Relaxed surfaces of Mo4N2PdIn (P2/m)

Miller indices refer to the conventional cell with roughly a = 4.9 Å, b = 3.0 Å, c = 14.8 Å, beta = 86.0°. A slab's termination, or an adsorbate's site, needn't be the most stable one. Unless it was free, the lattice is the bulk crystal's, which may come from another functional.

A (001) slab (2 In, 8 Mo, 4 N and 2 Pd atoms), relaxed in r2SCAN:
16
Lattice="2.9459 0 0 0 4.8197 0 0 0 27.2077" pbc="T T F"
In 1.462 0.682 7.231
Pd 2.935 3.094 7.424
Mo 2.935 1.417 9.703
Mo 1.462 3.774 9.712
N 1.462 0.61 11.037
N 2.935 3.035 11.073
Mo 2.935 1.414 12.51
Mo 1.462 3.823 12.517
Mo 1.462 0.964 14.706
Mo 2.935 3.373 14.713
N 2.935 1.752 16.15
N 1.462 4.177 16.185
Mo 1.462 1.013 17.51
Mo 2.935 3.37 17.52
Pd 2.935 1.693 19.799
In 1.462 4.105 19.992
